Relaxed crystal structures

Ti2Pd5 (C2/c), relaxed in r2SCAN:
{"group": "C2/c", "cell": {"a": 12.585, "b": 4.69, "c": 7.205, "beta": 95.25}, "sites": [["Ti", "8f", 0.0866, 0.1956, 0.1037], ["Pd", "4e", 0, 0.7079, 0.25], ["Pd", "8f", 0.1279, 0.3098, 0.4574], ["Pd", "8f", 0.2124, 0.1787, 0.82]]}

Ti2NiPd5 (Cmcm), relaxed in r2SCAN:
{"group": "Cmcm", "cell": {"a": 5.456, "b": 9.405, "c": 8.888}, "sites": [["Ti", "4a", 0, 0, 0], ["Ti", "4c", 0, 0.3324, 0.25], ["Ni", "4c", 0, 0.8307, 0.25], ["Pd", "8g", 0.2494, 0.0812, 0.25], ["Pd", "4b", 0, 0.5, 0], ["Pd", "8d", 0.25, 0.25, 0]]}

Ti2CoPd5 (Pmmm), relaxed in r2SCAN:
{"group": "Pmmm", "cell": {"a": 3.865, "b": 3.843, "c": 7.695}, "sites": [["Ti", "2q", 0, 0, 0.2427], ["Pd", "2t", 0.5, 0.5, 0.244], ["Co", "1b", 0.5, 0, 0], ["Pd", "1e", 0, 0.5, 0], ["Pd", "1d", 0.5, 0, 0.5], ["Pd", "1g", 0, 0.5, 0.5]]}

Ti2Ni4Pd5Al (P4/mmm), relaxed in r2SCAN:
{"group": "P4/mmm", "cell": {"a": 3.773, "c": 11.103}, "sites": [["Al", "1a", 0, 0, 0], ["Pd", "1c", 0.5, 0.5, 0], ["Ni", "4i", 0, 0.5, 0.1602], ["Ti", "2g", 0, 0, 0.3148], ["Pd", "2h", 0.5, 0.5, 0.3185], ["Pd", "2e", 0, 0.5, 0.5]]}

Ti2Ni4Pd5Al (P4/mmm), relaxed in LDA:
{"group": "P4/mmm", "cell": {"a": 3.718, "c": 10.944}, "sites": [["Al", "1a", 0, 0, 0], ["Pd", "1c", 0.5, 0.5, 0], ["Ni", "4i", 0, 0.5, 0.1609], ["Ti", "2g", 0, 0, 0.3156], ["Pd", "2h", 0.5, 0.5, 0.319], ["Pd", "2e", 0, 0.5, 0.5]]}

Ti2Ni4Pd5Zn (P4/mmm), relaxed in r2SCAN:
{"group": "P4/mmm", "cell": {"a": 3.785, "c": 11.055}, "sites": [["Zn", "1a", 0, 0, 0], ["Pd", "1c", 0.5, 0.5, 0], ["Ni", "4i", 0, 0.5, 0.1604], ["Ti", "2g", 0, 0, 0.313], ["Pd", "2h", 0.5, 0.5, 0.3188], ["Pd", "2e", 0, 0.5, 0.5]]}

Ti2TcPd5 (Pmmm), relaxed in r2SCAN:
{"group": "Pmmm", "cell": {"a": 3.878, "b": 3.958, "c": 7.684}, "sites": [["Ti", "2q", 0, 0, 0.2397], ["Pd", "2t", 0.5, 0.5, 0.2493], ["Tc", "1b", 0.5, 0, 0], ["Pd", "1e", 0, 0.5, 0], ["Pd", "1d", 0.5, 0, 0.5], ["Pd", "1g", 0, 0.5, 0.5]]}

ScTi2Ni4Pd5 (P4/mmm), relaxed in r2SCAN:
{"group": "P4/mmm", "cell": {"a": 3.805, "c": 11.282}, "sites": [["Sc", "1a", 0, 0, 0], ["Pd", "1c", 0.5, 0.5, 0], ["Ni", "4i", 0, 0.5, 0.1689], ["Ti", "2g", 0, 0, 0.3194], ["Pd", "2h", 0.5, 0.5, 0.323], ["Pd", "2e", 0, 0.5, 0.5]]}

MgTi4Ni5Pd10 (P4/m), relaxed in r2SCAN:
{"group": "P4/m", "cell": {"a": 8.587, "c": 3.728}, "sites": [["Mg", "1a", 0, 0, 0], ["Ti", "4j", 0.3974, 0.1981, 0], ["Ni", "4j", 0.1023, 0.3093, 0], ["Ni", "1c", 0.5, 0.5, 0], ["Pd", "4k", 0.2028, 0.1026, 0.5], ["Pd", "4k", 0.3004, 0.402, 0.5], ["Pd", "2f", 0, 0.5, 0.5]]}

LuTi2Ni4Pd5 (P4/mmm), relaxed in r2SCAN:
{"group": "P4/mmm", "cell": {"a": 3.839, "c": 11.334}, "sites": [["Lu", "1a", 0, 0, 0], ["Pd", "1c", 0.5, 0.5, 0], ["Ni", "4i", 0, 0.5, 0.1745], ["Ti", "2g", 0, 0, 0.3222], ["Pd", "2h", 0.5, 0.5, 0.3252], ["Pd", "2e", 0, 0.5, 0.5]]}

ScTiPd2Sn2 (P-4m2), relaxed in LDA:
{"group": "P-4m2", "cell": {"a": 4.36, "c": 6.172}, "sites": [["Ti", "1a", 0, 0, 0], ["Sc", "1c", 0.5, 0.5, 0.5], ["Sn", "1b", 0.5, 0.5, 0], ["Sn", "1d", 0, 0, 0.5], ["Pd", "2g", 0, 0.5, 0.2407]]}

LuScTi4Ni8Pd10 (P4/mmm), relaxed in r2SCAN:
{"group": "P4/mmm", "cell": {"a": 5.407, "c": 11.303}, "sites": [["Sc", "1a", 0, 0, 0], ["Lu", "1c", 0.5, 0.5, 0], ["Pd", "2f", 0, 0.5, 0], ["Ni", "8r", 0.2462, 0.2462, 0.1717], ["Ti", "2g", 0, 0, 0.3216], ["Ti", "2h", 0.5, 0.5, 0.3201], ["Pd", "4i", 0, 0.5, 0.3241], ["Pd", "4k", 0.2503, 0.2503, 0.5]]}

LuScTi4Ni8Pd10 (P4mm), relaxed in r2SCAN:
{"group": "P4mm", "cell": {"a": 3.832, "c": 22.456}, "sites": [["Pd", "2c", 0.5, 0, 0], ["Lu", "1a", 0, 0, 0.0941], ["Pd", "1b", 0.5, 0.5, 0.0969], ["Pd", "2c", 0.5, 0, 0.1926], ["Ti", "1a", 0, 0, 0.276], ["Pd", "1b", 0.5, 0.5, 0.2809], ["Ni", "2c", 0.5, 0, 0.3583], ["Ti", "1a", 0, 0, 0.4299], ["Ni", "1b", 0.5, 0.5, 0.4308], ["Ni", "2c", 0.5, 0, 0.5036], ["Ti", "1a", 0, 0, 0.5773], ["Ni", "1b", 0.5, 0.5, 0.5764], ["Ni", "2c", 0.5, 0, 0.6489], ["Ti", "1a", 0, 0, 0.7313], ["Pd", "1b", 0.5, 0.5, 0.7263], ["Pd", "2c", 0.5, 0, 0.8147], ["Sc", "1a", 0, 0, 0.9106], ["Pd", "1b", 0.5, 0.5, 0.9073]]}
